Relaxed structures from a DFT study of Ta on Ru's site at the basal ⟨a⟩ edge dislocation in Ru (P63/mmc)

They can include metastable forms and reference structures, such as a clean host or a free molecule. Learned potentials proposed many of the starting structures, and made any amorphous part.

The defect in the perfect supercell (Ru255Ta), relaxed in PBEsol with the first 18 atoms held:
256
Lattice="21.528 0 0 10.764 16.9908 0 0 0 9.3219" pbc="T T T"
Ru 9.419 6.372 0.775
Ru 12.11 6.372 0.775
Ru 20.183 10.619 0.775
Ru 22.874 10.619 0.775
Ru 10.764 0 1.555
Ru 10.764 4.248 1.555
Ru 21.528 12.743 1.555
Ru 10.764 2.124 3.106
Ru 21.528 14.867 3.106
Ru 9.419 6.372 5.436
Ru 12.11 6.372 5.436
Ru 20.183 10.619 5.436
Ru 22.874 10.619 5.436
Ru 10.764 0 6.216
Ru 10.764 4.248 6.216
Ru 21.528 12.743 6.216
Ru 10.764 2.124 7.767
Ru 21.528 14.867 7.767
Ru 4.043 2.129 0.772
Ru 6.734 2.125 0.773
Ru 9.419 2.125 0.775
Ru 12.109 2.124 0.775
Ru 14.795 2.125 0.773
Ru 17.486 2.129 0.774
Ru 1.364 2.153 0.764
Ru 20.166 2.152 0.766
Ru 4.04 6.376 0.773
Ru 6.729 6.372 0.774
Ru 14.8 6.372 0.775
Ru 17.489 6.375 0.774
Ru 20.183 6.374 0.775
Ru 22.875 6.373 0.774
Ru 6.725 10.615 0.773
Ru 9.418 10.618 0.774
Ru 12.111 10.616 0.774
Ru 14.804 10.615 0.774
Ru 17.493 10.619 0.775
Ru 25.564 10.619 0.774
Ru 9.403 14.838 0.765
Ru 12.129 14.838 0.765
Ru 14.808 14.862 0.773
Ru 17.498 14.866 0.773
Ru 20.183 14.867 0.775
Ru 22.873 14.867 0.775
Ru 25.559 14.866 0.774
Ru 28.25 14.862 0.773
Ta 0.001 -0.001 1.553
Ru 2.724 -0.001 1.56
Ru 5.395 0 1.551
Ru 8.075 0 1.554
Ru 13.456 0 1.554
Ru 16.136 -0.001 1.552
Ru 18.808 -0.001 1.562
Ru 8.075 4.247 1.554
Ru 13.454 4.247 1.555
Ru 16.142 4.249 1.554
Ru 21.529 4.239 1.553
Ru 2.7 4.26 1.56
Ru 5.387 4.25 1.554
Ru 18.831 4.261 1.56
Ru 5.383 8.496 1.555
Ru 8.074 8.493 1.555
Ru 10.765 8.5 1.554
Ru 13.457 8.493 1.555
Ru 16.147 8.495 1.555
Ru 18.838 8.497 1.555
Ru 21.529 8.491 1.555
Ru 24.221 8.497 1.556
Ru 8.066 12.729 1.56
Ru 13.465 12.73 1.559
Ru 16.152 12.74 1.554
Ru 18.84 12.743 1.554
Ru 24.218 12.743 1.555
Ru 26.907 12.741 1.555
Ru 10.766 12.751 1.553
Ru 2.69 2.124 3.101
Ru 5.385 2.124 3.104
Ru 8.074 2.125 3.104
Ru 13.454 2.125 3.105
Ru 16.144 2.124 3.105
Ru 18.839 2.124 3.103
Ru 21.53 2.152 3.122
Ru 5.384 6.372 3.105
Ru 8.074 6.372 3.105
Ru 10.765 6.371 3.103
Ru 13.455 6.371 3.105
Ru 16.145 6.372 3.105
Ru 18.837 6.373 3.105
Ru 21.529 6.374 3.105
Ru 24.22 6.373 3.104
Ru 8.073 10.618 3.104
Ru 10.764 10.617 3.104
Ru 13.456 10.617 3.104
Ru 16.148 10.618 3.105
Ru 18.838 10.62 3.105
Ru 21.528 10.62 3.104
Ru 24.219 10.62 3.105
Ru 26.909 10.619 3.105
Ru 10.765 14.838 3.123
Ru 13.454 14.867 3.102
Ru 16.149 14.867 3.104
Ru 18.838 14.866 3.105
Ru 24.218 14.866 3.105
Ru 26.908 14.866 3.105
Ru 29.603 14.866 3.103
Ru 1.371 0 3.901
Ru 4.039 0 3.886
Ru 6.733 -0.001 3.886
Ru 9.42 0 3.885
Ru 12.11 -0.001 3.885
Ru 14.797 0 3.886
Ru 17.492 -0.001 3.887
Ru 20.16 -0.001 3.901
Ru 4.039 4.248 3.884
Ru 6.73 4.248 3.884
Ru 9.42 4.248 3.886
Ru 12.109 4.247 3.886
Ru 14.8 4.247 3.885
Ru 17.491 4.248 3.885
Ru 20.175 4.261 3.886
Ru 22.884 4.261 3.886
Ru 6.729 8.495 3.885
Ru 9.419 8.493 3.884
Ru 12.112 8.493 3.884
Ru 14.802 8.494 3.885
Ru 17.493 8.496 3.885
Ru 20.183 8.498 3.885
Ru 22.876 8.498 3.885
Ru 25.566 8.496 3.885
Ru 9.41 12.73 3.885
Ru 12.12 12.729 3.885
Ru 14.804 12.742 3.884
Ru 17.494 12.743 3.885
Ru 20.184 12.743 3.886
Ru 22.874 12.743 3.886
Ru 25.564 12.743 3.885
Ru 28.255 12.743 3.885
Ru 1.35 2.13 5.436
Ru 4.042 2.126 5.432
Ru 6.731 2.125 5.435
Ru 9.419 2.124 5.435
Ru 12.108 2.124 5.436
Ru 14.797 2.124 5.436
Ru 17.487 2.125 5.433
Ru 20.18 2.13 5.436
Ru 4.039 6.374 5.435
Ru 6.729 6.371 5.434
Ru 14.8 6.371 5.435
Ru 17.491 6.373 5.435
Ru 20.182 6.377 5.437
Ru 22.875 6.377 5.437
Ru 6.726 10.617 5.435
Ru 9.418 10.614 5.436
Ru 12.111 10.613 5.437
Ru 14.803 10.617 5.435
Ru 17.493 10.62 5.435
Ru 25.564 10.62 5.435
Ru 9.416 14.86 5.436
Ru 12.115 14.861 5.436
Ru 14.807 14.865 5.433
Ru 17.496 14.867 5.435
Ru 20.184 14.867 5.436
Ru 22.872 14.867 5.436
Ru 25.561 14.867 5.435
Ru 28.251 14.865 5.434
Ru 0.001 0 6.213
Ru 2.701 -0.001 6.217
Ru 5.391 0 6.215
Ru 8.077 0 6.215
Ru 13.453 0 6.215
Ru 16.139 -0.001 6.215
Ru 18.829 0 6.217
Ru 5.385 4.248 6.215
Ru 8.075 4.248 6.216
Ru 13.454 4.248 6.215
Ru 16.145 4.248 6.216
Ru 2.696 4.252 6.214
Ru 18.834 4.251 6.215
Ru 21.529 4.252 6.214
Ru 5.383 8.495 6.216
Ru 8.073 8.494 6.216
Ru 10.765 8.492 6.215
Ru 13.457 8.493 6.215
Ru 16.147 8.495 6.216
Ru 18.838 8.497 6.216
Ru 21.529 8.499 6.216
Ru 24.221 8.497 6.216
Ru 8.07 12.739 6.214
Ru 10.765 12.738 6.214
Ru 13.46 12.738 6.214
Ru 16.149 12.742 6.216
Ru 18.84 12.742 6.216
Ru 24.218 12.743 6.216
Ru 26.909 12.743 6.216
Ru 2.696 2.131 7.764
Ru 5.383 2.125 7.765
Ru 8.075 2.124 7.764
Ru 13.453 2.124 7.765
Ru 16.146 2.125 7.766
Ru 18.834 2.131 7.766
Ru 21.529 2.123 7.768
Ru 5.384 6.373 7.765
Ru 8.074 6.371 7.766
Ru 10.764 6.371 7.766
Ru 13.455 6.37 7.766
Ru 16.146 6.372 7.765
Ru 18.835 6.377 7.764
Ru 21.529 6.375 7.766
Ru 24.222 6.377 7.764
Ru 8.071 10.614 7.764
Ru 10.765 10.616 7.766
Ru 13.458 10.614 7.764
Ru 16.148 10.618 7.765
Ru 18.838 10.62 7.766
Ru 21.529 10.62 7.766
Ru 24.219 10.621 7.766
Ru 26.91 10.618 7.765
Ru 10.765 14.867 7.768
Ru 13.46 14.86 7.765
Ru 16.148 14.865 7.765
Ru 18.839 14.866 7.764
Ru 24.218 14.867 7.765
Ru 26.91 14.866 7.766
Ru 29.598 14.86 7.766
Ru 1.357 -0.001 8.517
Ru 4.038 0 8.543
Ru 6.733 0 8.545
Ru 9.42 0 8.546
Ru 12.109 0 8.546
Ru 14.798 0 8.546
Ru 17.493 0 8.544
Ru 20.175 0 8.518
Ru 6.729 4.248 8.546
Ru 9.42 4.248 8.546
Ru 12.11 4.248 8.547
Ru 14.801 4.248 8.546
Ru 4.039 4.252 8.545
Ru 17.491 4.251 8.546
Ru 20.186 4.261 8.536
Ru 22.873 4.261 8.535
Ru 6.728 8.493 8.546
Ru 9.42 8.492 8.546
Ru 12.11 8.492 8.546
Ru 14.802 8.493 8.546
Ru 17.492 8.497 8.546
Ru 20.184 8.498 8.546
Ru 22.875 8.498 8.546
Ru 25.566 8.498 8.546
Ru 9.421 12.729 8.536
Ru 12.108 12.73 8.536
Ru 14.804 12.739 8.546
Ru 17.494 12.742 8.546
Ru 20.184 12.743 8.546
Ru 22.874 12.743 8.546
Ru 25.565 12.742 8.546
Ru 28.255 12.739 8.545
